Relaxed structures from a DFT study of interstitial O near the interface of amorphous HfO2 on amorphous SiO2

They can include metastable forms and reference structures, such as a clean host or a free molecule. Learned potentials proposed many of the starting structures, and made any amorphous part.

A periodic cell (Hf40O151Si35, charge +1, net moment 1 μB), relaxed in r2SCAN:
226
Lattice="11 0 0 0 11 0 0 0 24.3671" pbc="T T T"
O 7.14 3.872 0.001
O 6.666 9.115 0.005
Hf 8.028 7.362 0.075
Si 8.068 2.528 0.169
Hf 3.316 10.744 0.301
O 1.212 3.328 0.515
O 0.838 8.559 0.521
O 7.11 1.387 0.892
Hf 4.586 7.177 0.893
O 9.333 2.957 1.114
Hf 10.666 4.707 1.129
Hf 10.793 10.221 1.121
O 1.435 0.367 1.219
O 8.945 5.971 1.24
O 8.979 8.884 1.278
O 6.452 6.67 1.521
Hf 7.473 10.406 1.615
O 3.969 0.856 1.93
O 4.324 9.21 1.9
O 9.254 0.34 1.976
Hf 2.226 2.133 2.019
O 2.848 9.37 1.993
O 0.646 5.989 2.323
O 3.458 6.693 2.43
O 4.038 3.411 2.544
Hf 7.642 5.275 2.73
Hf 5.606 2.084 2.801
O 7.32 3.186 2.922
O 0.145 9.13 2.906
O 5.968 0.007 2.993
O 0.25 1.862 2.962
Hf 9.173 2.158 3.16
O 9.672 4.339 3.183
Hf 1.632 7.691 3.185
O 7.482 9.151 3.19
O 1.405 3.546 3.38
Hf 9.301 8.29 3.376
Hf 3.738 10.527 3.602
Hf 3.923 5.106 3.767
O 5.898 5.343 3.813
O 2.511 1.069 3.943
O 8.223 6.625 4.083
O 8.202 0.69 4.3
Hf 0.206 5.139 4.355
O 10.844 7.228 4.456
O 2.785 8.803 4.495
O 2.112 6.042 4.57
O 5.28 1.861 4.688
Hf 6.716 10.057 4.88
Hf 1.117 2.098 5.049
O 9.96 2.461 5.162
O 9.107 9.12 5.228
O 3.664 3.875 5.337
O 4.741 10.248 5.266
O 6.108 8.171 5.405
O 0.24 0.267 5.63
O 4.42 6.277 5.624
Hf 6.511 6.162 5.725
O 1.127 4.005 5.815
O 7.523 4.443 5.881
Hf 9.165 0.456 6.07
O 10.073 5.467 6.063
Hf 4.125 8.394 6.159
Hf 9.816 7.463 6.31
Hf 4.389 2.282 6.438
Hf 2.654 5.229 6.63
O 2.358 1.701 6.674
Hf 9.119 3.701 6.695
O 7.291 10.733 6.677
O 8.013 6.95 7.055
O 0.475 8.183 7.135
O 8.375 1.899 7.19
Hf 0.857 10.226 7.203
O 3.086 7.103 7.441
O 2.786 9.798 7.353
O 4.875 0.611 7.547
O 5.863 2.941 7.659
O 9.804 10.357 7.705
O 5.081 8.779 7.912
O 3.375 3.759 7.954
O 10.998 3.16 8.053
O 1.196 5.606 8.059
O 5.814 5.843 8.085
Hf 6.745 1.058 8.269
Hf 1.799 2.327 8.596
O 8.807 4.316 8.606
O 0.838 0.554 8.685
Hf 1.642 7.516 8.822
Hf 7.774 6.116 8.925
Hf 4.029 10.384 8.969
O 9.78 6.609 9.242
Hf 5.101 4.082 9.287
Hf 10.799 4.727 9.325
Hf 4.905 7.414 9.371
O 3.314 1.311 9.517
O 0.415 9.035 9.609
O 6.098 10.503 9.603
O 8.418 1.202 9.664
O 3.18 8.54 9.677
Hf 10.061 10.868 9.714
O 6.94 7.647 9.845
O 3.788 5.827 9.919
O 5.961 2.255 10.087
O 6.847 4.703 10.213
O 1.374 3.597 10.31
O 1.048 6.347 10.533
Hf 7.96 2.989 10.63
O 9.036 9.341 10.648
Hf 10.401 7.772 10.927
O 3.971 3.675 11.029
O 9.832 3.762 10.967
Hf 7.044 9.413 11.035
O 10.823 0.962 11.116
O 5.121 8.362 11.304
O 3.899 10.614 11.278
Hf 4.191 1.701 11.418
Hf 2.583 5.113 11.462
Hf 0.26 2.646 11.943
O 9.016 6.696 11.939
Si 4.181 9.333 12.225
O 7.346 10.945 12.203
O 2.357 1.887 12.339
O 7.824 2.487 12.493
O 0.329 8.086 12.606
O 5.409 1.596 12.941
O 1.094 4.378 12.968
O 3.524 5.957 12.963
O 7.285 8.253 13.011
O 2.947 8.702 13.047
Si 6.977 1.229 13.105
Si 8.425 7.105 13.364
O 5.233 9.769 13.414
O 0.332 1.916 13.798
Si 1.861 1.431 13.851
O 2.006 10.864 14.027
Si 0.069 7.711 14.148
O 9.708 4.179 14.201
O 7.751 5.883 14.171
Si 6.172 8.699 14.175
Si 4.358 6.051 14.334
Si 0.289 4.634 14.403
O 5.387 7.322 14.415
O 9.464 7.86 14.365
Si 2.358 9.365 14.423
O 5.1 4.615 14.536
O 0.448 6.218 14.583
O 7.372 0.939 14.65
O 2.825 2.177 14.886
O 1.024 8.679 15.01
Si 8.448 4.738 15.092
O 7.024 9.408 15.351
O 3.488 9.329 15.581
O 7.257 3.783 15.667
O 3.47 6.27 15.687
O 0.777 3.974 15.789
Si 7.663 10.867 15.807
Si 5.641 3.897 15.895
O 4.995 2.441 16.227
O 9.248 10.908 16.194
Si 3.441 2.003 16.369
O 9.193 5.364 16.379
O 0.371 1.496 16.723
O 3.143 0.522 16.919
Si 0.956 2.997 17.06
O 5.108 4.818 17.142
Si 4.2 6.172 17.137
Si 3.429 9.951 17.077
O 6.922 0.243 17.196
Si 10.123 0.654 17.346
O 2.554 2.955 17.342
O 5.269 7.361 17.415
Si 8.915 5.633 17.937
O 2.402 9.047 17.938
O 4.801 9.884 17.86
O 7.545 6.405 18.095
O 9.251 1.76 18.174
O 3.081 6.406 18.279
Si 6.257 10.295 18.309
O 0.208 3.479 18.425
O 10.631 10.562 18.442
O 10.139 6.504 18.496
Si 6.435 7.433 18.537
O 7.081 8.916 18.524
O 8.725 4.258 18.753
Si 9.75 3.053 19.014
Si 2.6 7.81 18.972
O 6.142 0.014 19.741
O 1.224 7.498 19.682
Si 10.675 7.189 19.838
Si 10.164 10.188 19.949
O 5.897 7.013 20.016
O 3.633 8.284 20.136
O 9.948 8.604 20.127
O 8.758 10.896 20.243
O 9.732 2.786 20.629
Si 7.317 0.308 20.791
O 7.269 1.899 21.018
Si 4.709 7.467 21.017
O 0.257 10.764 21.013
O 10.449 6.191 21.099
Si 8.453 2.808 21.623
O 3.928 6.205 21.677
O 7.884 4.298 21.872
O 5.342 8.452 22.15
O 7.098 10.463 22.155
Si 0.578 0.171 22.533
O 5.301 4.173 22.527
O 1.077 1.726 22.618
Si 10.714 6.62 22.638
O 1.134 7.476 22.562
O 2.649 3.964 22.656
Si 3.92 4.992 22.756
Si 6.765 4.694 22.975
Si 5.946 9.701 22.963
O 1.87 10.158 23.03
O 8.733 2.163 23.102
O 9.481 7.521 23.161
O 6.825 6.269 23.256
Si 1.98 2.752 23.506
O 4.862 10.749 23.484
Si 1.764 8.53 23.58
O 10.437 10.793 23.59
O 10.862 5.375 23.661
O 3.317 8.423 24.046
O 3.973 5.648 24.239
O 3.077 1.829 24.269

A periodic cell (Hf40O151Si35), relaxed in r2SCAN:
226
Lattice="11 0 0 0 11 0 0 0 24.3671" pbc="T T T"
O 7.174 3.907 0.026
Hf 8.034 7.391 0.051
Si 8.076 2.53 0.181
Hf 3.309 10.792 0.338
O 1.21 3.349 0.527
O 0.831 8.598 0.523
O 7.091 1.398 0.876
Hf 4.531 7.188 0.934
O 9.366 2.953 1.089
Hf 10.685 4.741 1.139
O 1.447 0.404 1.229
O 8.937 5.982 1.207
Hf 10.817 10.262 1.159
O 8.991 8.875 1.273
O 6.427 6.69 1.451
Hf 7.485 10.402 1.605
O 9.236 0.35 1.931
O 3.99 0.855 1.948
O 4.327 9.206 1.942
O 2.853 9.394 2.021
Hf 2.245 2.208 2.083
O 0.633 6.065 2.317
O 4.146 3.361 2.432
O 3.401 6.698 2.457
Hf 7.559 5.228 2.6
Hf 5.677 2.075 2.795
O 7.38 3.171 2.901
O 0.122 9.141 2.934
O 6.008 0.001 2.996
O 0.284 1.886 3.061
Hf 9.308 2.14 3.143
O 9.761 4.329 3.143
Hf 1.63 7.73 3.243
O 7.49 9.128 3.171
O 1.814 3.833 3.336
Hf 9.292 8.235 3.353
Hf 3.768 10.556 3.627
Hf 3.732 4.971 3.679
O 5.803 5.283 3.664
O 2.556 1.107 3.969
O 8.126 6.555 3.989
O 8.275 0.651 4.302
Hf 0.272 5.131 4.324
O 10.802 7.204 4.463
O 2.789 8.857 4.53
O 5.302 1.856 4.689
O 2.098 6.135 4.653
Hf 6.771 10.057 4.873
Hf 1.107 2.097 5.029
O 9.95 2.472 5.206
O 9.069 9.034 5.225
O 4.79 10.249 5.273
O 3.754 3.922 5.383
O 6.141 8.184 5.393
Hf 6.502 6.157 5.483
O 4.446 6.318 5.604
O 0.254 0.281 5.652
O 1.169 3.988 5.786
O 7.432 4.42 5.859
O 10.076 5.432 6.031
Hf 9.178 0.499 6.094
Hf 4.166 8.391 6.157
Hf 9.806 7.424 6.332
Hf 4.41 2.284 6.436
Hf 2.692 5.254 6.627
O 2.388 1.705 6.67
Hf 9.049 3.732 6.652
O 7.313 10.744 6.685
O 7.975 6.87 7
O 0.482 8.171 7.136
O 8.365 1.919 7.214
Hf 0.865 10.211 7.201
O 2.794 9.797 7.358
O 3.128 7.102 7.475
O 4.884 0.606 7.551
O 5.864 2.931 7.698
O 9.812 10.35 7.704
O 5.09 8.782 7.925
O 3.375 3.767 7.976
O 1.199 5.61 8.039
O 0.013 3.148 8.053
O 5.742 5.817 8.211
Hf 6.747 1.05 8.276
Hf 1.811 2.327 8.571
O 8.806 4.318 8.581
O 0.854 0.54 8.688
Hf 1.649 7.507 8.823
Hf 7.73 6.094 8.885
Hf 4.023 10.386 8.966
O 9.756 6.613 9.2
Hf 5.089 4.082 9.309
Hf 10.795 4.72 9.293
Hf 4.888 7.41 9.377
O 3.321 1.316 9.528
O 0.407 9.02 9.614
O 6.098 10.497 9.609
O 8.421 1.178 9.671
O 3.168 8.557 9.689
Hf 10.074 10.852 9.71
O 6.94 7.64 9.837
O 3.729 5.852 9.96
O 5.958 2.238 10.121
O 6.868 4.671 10.231
O 1.377 3.598 10.309
O 1.012 6.33 10.518
Hf 7.964 2.97 10.633
O 9.034 9.333 10.646
Hf 10.376 7.744 10.9
O 9.835 3.752 10.951
Hf 7.042 9.4 11.017
O 10.821 0.945 11.125
O 3.971 3.684 11.062
O 5.121 8.36 11.317
O 3.908 10.62 11.292
Hf 4.206 1.704 11.419
Hf 2.563 5.111 11.467
Hf 0.265 2.641 11.918
O 8.994 6.677 11.932
Si 4.179 9.334 12.228
O 7.327 10.919 12.216
O 2.357 1.885 12.338
O 7.834 2.464 12.5
O 0.316 8.042 12.587
O 5.41 1.592 12.962
O 1.068 4.374 12.974
O 3.496 5.953 12.989
O 7.267 8.238 13.011
O 2.929 8.708 13.034
Si 6.976 1.214 13.107
Si 8.406 7.091 13.354
O 5.211 9.759 13.441
Si 1.851 1.434 13.843
O 0.326 1.925 13.79
O 1.987 10.867 14.036
Si 0.054 7.689 14.13
O 9.688 4.169 14.221
O 7.734 5.873 14.171
Si 6.163 8.687 14.177
Si 4.341 6.046 14.346
Si 0.271 4.62 14.407
O 5.376 7.312 14.432
O 9.45 7.845 14.351
Si 2.334 9.362 14.408
O 5.086 4.61 14.551
O 0.429 6.204 14.6
O 7.383 0.927 14.653
O 2.815 2.174 14.888
O 0.999 8.672 14.988
Si 8.432 4.738 15.101
O 7.025 9.393 15.353
O 3.456 9.313 15.575
O 7.245 3.779 15.683
O 3.463 6.261 15.709
O 0.762 3.966 15.798
Si 7.669 10.85 15.804
Si 5.63 3.889 15.905
O 4.986 2.43 16.233
O 9.252 10.887 16.201
Si 3.432 1.993 16.367
O 9.171 5.379 16.385
O 0.368 1.485 16.724
O 3.135 0.513 16.918
Si 0.95 2.987 17.063
Si 3.419 9.94 17.065
O 6.928 0.233 17.192
O 5.1 4.803 17.159
Si 4.198 6.161 17.153
O 2.549 2.945 17.344
Si 10.121 0.645 17.351
O 5.272 7.344 17.431
O 4.805 9.869 17.821
Si 8.914 5.634 17.947
O 2.404 9.042 17.945
O 7.546 6.401 18.132
O 9.245 1.756 18.168
O 3.081 6.4 18.297
Si 6.249 10.289 18.297
O 0.208 3.463 18.433
O 10.141 6.503 18.501
O 7.072 8.912 18.534
O 10.635 10.568 18.457
Si 6.43 7.428 18.558
O 8.729 4.252 18.753
Si 9.747 3.043 19.018
Si 2.603 7.808 18.982
O 6.115 0.022 19.719
O 1.222 7.505 19.682
Si 10.675 7.194 19.843
O 5.892 7.013 20.035
Si 10.153 10.196 19.962
O 3.635 8.283 20.145
O 9.946 8.609 20.127
O 8.73 10.887 20.22
O 9.723 2.773 20.63
Si 7.293 0.314 20.77
O 7.257 1.905 20.985
Si 4.705 7.468 21.039
O 0.225 10.785 21.034
O 10.46 6.199 21.103
Si 8.438 2.799 21.62
O 3.931 6.201 21.691
O 7.875 4.289 21.866
O 7.069 10.477 22.131
O 5.332 8.463 22.16
Si 0.572 0.186 22.556
O 1.074 1.742 22.631
O 5.306 4.178 22.565
Si 10.727 6.646 22.64
O 1.141 7.51 22.561
O 2.649 3.969 22.664
Si 3.918 4.993 22.781
Si 6.778 4.707 22.984
Si 5.931 9.722 22.967
O 1.871 10.18 23.027
O 8.698 2.151 23.095
O 9.49 7.552 23.137
O 6.857 6.284 23.212
Si 1.979 2.762 23.529
O 4.845 10.759 23.488
Si 1.763 8.562 23.591
O 10.436 10.813 23.616
O 10.88 5.405 23.659
O 3.312 8.433 24.064
O 3.089 1.851 24.277
O 3.952 5.657 24.256
O 6.69 9.147 24.351

A periodic cell (Hf40O151Si35, charge +2), relaxed in r2SCAN:
226
Lattice="11 0 0 0 11 0 0 0 24.3671" pbc="T T T"
O 6.692 9.133 0.017
Hf 8.029 7.367 0.077
Si 8.069 2.535 0.161
Hf 3.317 10.689 0.272
O 1.236 3.331 0.495
O 0.841 8.536 0.508
O 7.144 1.385 0.918
Hf 4.598 7.162 0.873
O 9.317 2.976 1.125
Hf 10.639 4.705 1.093
Hf 10.799 10.199 1.102
O 1.436 0.358 1.229
O 8.944 5.971 1.24
O 8.993 8.904 1.288
O 6.454 6.678 1.542
Hf 7.503 10.419 1.636
O 3.972 0.837 1.907
Hf 2.295 2.106 1.924
O 4.316 9.202 1.886
O 9.32 0.366 2.029
O 2.839 9.343 1.981
O 0.638 5.922 2.334
O 3.472 6.679 2.416
O 3.985 3.405 2.571
Hf 5.582 2.067 2.811
Hf 7.649 5.31 2.767
O 0.298 2.119 2.878
O 7.284 3.192 2.942
O 0.172 9.114 2.894
O 5.949 10.997 2.987
Hf 9.086 2.187 3.177
O 9.617 4.334 3.218
Hf 1.639 7.659 3.168
O 7.496 9.168 3.207
O 1.088 3.3 3.309
Hf 9.321 8.322 3.393
Hf 3.704 10.509 3.589
Hf 3.965 5.138 3.788
O 2.451 1.062 3.902
O 5.927 5.369 3.866
O 8.283 6.656 4.085
O 8.148 0.704 4.305
Hf 0.138 5.154 4.372
O 2.102 5.983 4.525
O 10.863 7.234 4.467
O 2.78 8.771 4.476
O 5.25 1.843 4.687
Hf 6.677 10.05 4.885
Hf 1.128 2.014 5.142
O 9.97 2.406 5.142
O 9.131 9.152 5.244
O 3.653 3.86 5.32
O 4.701 10.243 5.257
O 6.085 8.155 5.411
O 4.39 6.264 5.635
O 0.246 0.222 5.695
O 1.124 3.984 5.737
Hf 6.487 6.151 5.826
O 7.545 4.452 5.885
Hf 9.15 0.412 6.067
O 10.066 5.465 6.082
Hf 4.099 8.393 6.166
Hf 9.802 7.463 6.314
Hf 4.394 2.291 6.454
Hf 2.638 5.213 6.619
O 2.363 1.701 6.702
Hf 9.123 3.669 6.711
O 7.264 10.719 6.673
O 8.009 6.969 7.076
O 0.461 8.144 7.147
O 8.371 1.875 7.18
Hf 0.817 10.175 7.306
O 3.056 7.093 7.421
O 2.763 9.799 7.366
O 4.866 0.613 7.551
O 5.872 2.945 7.656
O 9.757 10.359 7.741
O 3.377 3.755 7.945
O 5.065 8.77 7.913
O -0.001 3.162 8.022
O 5.831 5.848 8.05
O 1.199 5.574 8.057
Hf 6.738 1.054 8.277
Hf 1.793 2.327 8.642
O 8.799 4.309 8.605
O 0.804 0.577 8.727
Hf 1.648 7.484 8.832
Hf 7.788 6.126 8.948
Hf 4.028 10.378 8.98
O 9.79 6.604 9.236
Hf 5.094 4.079 9.293
Hf 10.791 4.718 9.327
Hf 4.907 7.415 9.387
O 3.312 1.305 9.521
O 0.425 9.04 9.567
O 6.096 10.502 9.604
O 8.405 1.23 9.67
O 3.18 8.526 9.677
Hf 10.02 10.908 9.748
O 6.941 7.656 9.845
O 3.792 5.822 9.907
O 5.952 2.264 10.085
O 6.831 4.723 10.213
O 1.355 3.587 10.315
O 1.049 6.337 10.534
Hf 7.942 3.008 10.646
O 9.037 9.349 10.655
Hf 10.407 7.788 10.92
O 3.958 3.671 11.022
O 9.82 3.771 10.969
Hf 7.041 9.416 11.056
O 10.791 0.97 11.162
O 5.119 8.362 11.304
O 3.895 10.609 11.278
Hf 4.175 1.697 11.435
Hf 2.582 5.113 11.482
O 9.014 6.711 11.909
Hf 0.237 2.658 11.98
Si 4.181 9.332 12.233
O 7.353 10.968 12.19
O 2.342 1.894 12.341
O 7.812 2.507 12.506
O 0.334 8.09 12.594
O 5.404 1.596 12.94
O 1.109 4.384 12.974
O 3.536 5.961 12.961
O 7.291 8.259 13.004
Si 6.975 1.238 13.111
O 2.952 8.7 13.057
Si 8.429 7.104 13.345
O 5.248 9.772 13.406
O 0.335 1.921 13.824
Si 1.866 1.437 13.865
O 2.03 10.872 14.025
O 7.759 5.871 14.133
Si 0.076 7.72 14.142
O 9.729 4.188 14.192
Si 6.182 8.703 14.18
Si 4.369 6.055 14.338
O 9.469 7.852 14.346
Si 0.306 4.648 14.415
O 5.399 7.325 14.41
Si 2.364 9.371 14.432
O 5.109 4.618 14.533
O 7.371 0.941 14.649
O 0.471 6.232 14.578
O 2.838 2.19 14.885
O 1.017 8.7 15.003
Si 8.456 4.742 15.075
O 7.037 9.413 15.35
O 3.492 9.325 15.59
O 7.269 3.784 15.654
O 3.484 6.277 15.691
O 0.789 3.989 15.8
Si 7.673 10.874 15.81
Si 5.654 3.903 15.893
O 5.011 2.446 16.223
O 9.258 10.924 16.186
Si 3.458 2.01 16.369
O 9.189 5.389 16.357
O 0.388 1.506 16.722
O 3.156 0.527 16.91
Si 0.975 3.005 17.067
O 5.127 4.825 17.139
Si 4.221 6.182 17.139
Si 3.438 9.958 17.083
O 6.93 0.251 17.197
Si 10.137 0.664 17.34
O 2.574 2.962 17.342
O 5.296 7.368 17.408
Si 8.931 5.643 17.922
O 2.407 9.06 17.948
O 4.81 9.888 17.866
O 7.569 6.417 18.116
O 9.268 1.766 18.177
O 3.108 6.424 18.287
Si 6.265 10.305 18.312
O 0.231 3.482 18.433
O 10.64 10.564 18.43
O 10.169 6.505 18.467
Si 6.453 7.446 18.538
O 7.096 8.93 18.527
O 8.746 4.265 18.735
Si 9.768 3.062 19.011
Si 2.613 7.822 18.979
O 6.151 0.025 19.745
O 1.238 7.494 19.69
Si 10.685 7.19 19.815
Si 10.168 10.187 19.932
O 5.905 7.031 20.017
O 9.952 8.603 20.107
O 3.638 8.306 20.15
O 8.769 10.902 20.242
O 9.746 2.804 20.628
Si 7.331 0.321 20.788
O 7.284 1.911 21.023
Si 4.72 7.485 21.017
O 0.264 10.752 21.003
O 10.434 6.194 21.078
Si 8.468 2.822 21.62
O 3.935 6.224 21.68
O 7.9 4.313 21.882
O 5.364 8.454 22.165
O 7.115 10.482 22.16
Si 0.577 0.166 22.517
O 5.307 4.179 22.502
O 1.129 7.456 22.547
O 1.081 1.72 22.603
O 2.659 3.961 22.63
Si 10.702 6.613 22.613
Si 3.926 4.995 22.735
Si 6.765 4.694 22.971
Si 5.973 9.709 22.965
O 1.867 10.146 23.027
O 8.752 2.176 23.104
O 9.48 7.516 23.164
O 6.816 6.268 23.282
Si 1.987 2.753 23.473
O 4.877 10.745 23.494
O 10.848 5.362 23.636
Si 1.76 8.509 23.56
O 10.442 10.794 23.585
O 3.316 8.418 24.03
O 3.078 1.815 24.248
O 3.975 5.632 24.231
O 7.118 3.856 24.361

A periodic cell (Hf40O151Si35), relaxed in r2SCAN:
226
Lattice="11 0 0 0 11 0 0 0 24.3671" pbc="T T T"
O 2.946 1.737 0.004
Hf 8.05 7.347 0.015
O 7.187 3.892 0.062
Si 8.034 2.469 0.205
Hf 3.51 10.68 0.36
O 0.688 8.561 0.522
O 1.178 3.3 0.587
O 6.989 1.376 0.88
O 9.351 2.876 1.089
Hf 4.59 7.393 1.053
Hf 10.682 4.721 1.161
O 8.947 5.932 1.193
Hf 10.552 10.129 1.193
O 8.896 8.827 1.318
O 6.477 6.715 1.46
O 1.561 10.978 1.519
Hf 7.184 10.32 1.611
O 4.84 9.436 1.669
O 9.032 0.281 1.948
O 4.068 0.927 1.938
Hf 2.325 2.223 2.131
O 2.364 9.891 2.097
O 0.647 6.054 2.332
O 4.105 3.42 2.452
O 3.394 6.85 2.504
Hf 7.552 5.216 2.568
Hf 5.677 2.16 2.864
O 7.414 3.169 2.907
O 0.301 1.785 3.005
O 10.973 9.141 2.985
Hf 9.32 2.073 3.127
O 9.79 4.294 3.132
O 6.032 0.13 3.164
O 7.395 9.134 3.225
Hf 1.524 7.775 3.262
O 1.784 3.795 3.38
Hf 9.178 8.228 3.428
Hf 3.878 10.528 3.518
O 5.785 5.276 3.643
Hf 3.718 5.059 3.7
O 2.65 1.118 3.962
O 8.098 6.519 3.991
Hf 0.257 5.122 4.342
O 8.323 0.627 4.373
O 2.859 8.843 4.407
O 10.767 7.207 4.486
O 2.061 6.159 4.665
O 5.384 2.007 4.77
Hf 1.151 2.103 5.007
Hf 6.784 10.087 4.954
O 9.979 2.489 5.198
O 9.011 8.999 5.293
O 4.788 10.268 5.267
O 3.723 3.952 5.373
O 6.136 8.19 5.435
Hf 6.495 6.159 5.479
O 0.275 0.294 5.649
O 4.425 6.332 5.558
O 1.161 3.99 5.803
O 7.419 4.427 5.866
Hf 9.211 0.537 6.139
O 10.075 5.444 6.054
Hf 4.162 8.419 6.137
Hf 9.815 7.424 6.398
Hf 4.414 2.334 6.461
Hf 9.046 3.747 6.644
Hf 2.68 5.273 6.628
O 2.384 1.722 6.673
O 7.345 10.764 6.757
O 7.963 6.862 6.996
O 0.517 8.203 7.135
O 8.371 1.954 7.237
Hf 0.893 10.243 7.204
O 2.819 9.821 7.32
O 4.896 0.638 7.546
O 3.147 7.117 7.478
O 5.868 2.966 7.732
O 9.845 10.358 7.722
O 5.094 8.812 7.915
O 3.376 3.793 7.976
O 1.194 5.632 8.029
O 0.015 3.156 8.068
O 5.737 5.833 8.207
Hf 6.752 1.081 8.296
Hf 1.818 2.347 8.577
O 8.809 4.338 8.581
O 0.883 0.549 8.709
Hf 1.657 7.522 8.826
Hf 7.723 6.107 8.883
Hf 4.033 10.415 8.953
O 9.764 6.655 9.135
Hf 5.088 4.106 9.326
Hf 10.794 4.737 9.284
Hf 4.882 7.434 9.353
O 3.343 1.352 9.529
O 0.416 9.03 9.631
O 6.093 10.523 9.612
O 8.431 1.194 9.684
O 3.166 8.593 9.672
Hf 10.09 10.862 9.725
O 6.936 7.664 9.817
O 3.717 5.881 9.96
O 5.966 2.261 10.147
O 6.869 4.694 10.235
O 1.381 3.619 10.311
O 0.997 6.336 10.504
Hf 7.971 2.99 10.638
O 9.035 9.344 10.646
Hf 10.369 7.747 10.883
O 9.839 3.781 10.951
Hf 7.038 9.412 11.008
O 10.829 0.965 11.135
O 3.973 3.707 11.075
O 5.114 8.375 11.295
O 3.914 10.645 11.289
Hf 4.218 1.722 11.431
Hf 2.562 5.131 11.469
Hf 0.267 2.668 11.918
O 8.976 6.663 11.888
Si 4.176 9.347 12.212
O 7.334 10.921 12.215
O 2.361 1.906 12.338
O 7.853 2.471 12.5
O 0.313 8.002 12.572
O 5.43 1.597 12.973
O 1.074 4.393 12.984
O 3.505 5.971 12.985
O 7.254 8.217 12.979
O 2.91 8.725 12.996
Si 6.997 1.218 13.107
Si 8.393 7.068 13.317
O 5.21 9.749 13.431
Si 1.845 1.448 13.837
O 0.325 1.956 13.792
O 1.951 10.876 14.006
O 7.731 5.85 14.144
Si 0.04 7.672 14.118
O 9.695 4.167 14.23
Si 6.17 8.68 14.16
Si 4.347 6.045 14.345
O 9.434 7.824 14.315
Si 0.277 4.618 14.423
O 5.385 7.309 14.443
Si 2.303 9.37 14.368
O 5.086 4.604 14.544
O 7.44 0.923 14.642
O 0.424 6.203 14.625
O 2.815 2.165 14.889
O 0.971 8.683 14.957
Si 8.431 4.735 15.099
O 7.059 9.383 15.316
O 3.427 9.317 15.527
O 7.244 3.776 15.681
O 3.458 6.251 15.699
O 0.764 3.967 15.818
Si 7.715 10.831 15.781
Si 5.626 3.875 15.897
O 4.991 2.411 16.22
O 9.294 10.852 16.209
Si 3.435 1.982 16.366
O 9.16 5.385 16.386
O 0.388 1.478 16.722
O 3.13 0.502 16.916
Si 3.411 9.926 17.021
Si 0.959 2.98 17.077
O 6.963 0.207 17.16
O 5.08 4.776 17.152
Si 4.175 6.131 17.15
O 2.561 2.938 17.348
Si 10.152 0.63 17.357
O 5.245 7.311 17.45
O 4.826 9.834 17.715
O 2.412 9.023 17.912
Si 8.903 5.62 17.953
O 9.257 1.746 18.146
O 7.523 6.366 18.13
Si 6.248 10.26 18.236
O 3.038 6.367 18.276
O 0.217 3.438 18.456
O 10.114 6.501 18.525
O 7.055 8.883 18.527
O 10.695 10.584 18.486
Si 6.414 7.397 18.564
O 8.737 4.234 18.753
Si 9.746 3.019 19.024
Si 2.59 7.789 18.951
O 6.079 0.031 19.633
O 1.205 7.53 19.661
Si 10.666 7.2 19.856
O 5.891 6.982 20.045
Si 10.149 10.202 19.971
O 3.636 8.247 20.104
O 9.935 8.616 20.14
O 8.714 10.9 20.111
O 9.69 2.729 20.634
Si 7.272 0.29 20.674
O 7.219 1.866 20.964
Si 4.674 7.417 21.021
O 10.496 6.207 21.125
O 0.147 10.781 21.123
Si 8.399 2.742 21.624
O 3.902 6.15 21.663
O 7.841 4.23 21.872
O 7.086 10.363 21.974
O 5.255 8.406 22.168
Si 0.6 0.241 22.599
O 1.1 1.798 22.583
O 1.188 7.524 22.586
O 5.285 4.185 22.661
Si 10.778 6.647 22.663
O 2.683 3.999 22.833
Si 3.932 5.062 22.877
Si 5.974 9.659 22.872
Si 6.781 4.674 23.013
O 8.624 2.084 23.101
O 1.859 10.207 23.081
O 6.912 6.252 23.179
O 9.547 7.57 23.152
O 4.929 10.746 23.401
Si 1.963 2.758 23.583
O 10.922 5.402 23.679
Si 1.701 8.604 23.652
O 10.524 10.994 23.761
O 3.229 8.532 24.208
O 6.797 9.101 24.201
O 4.024 5.865 24.27
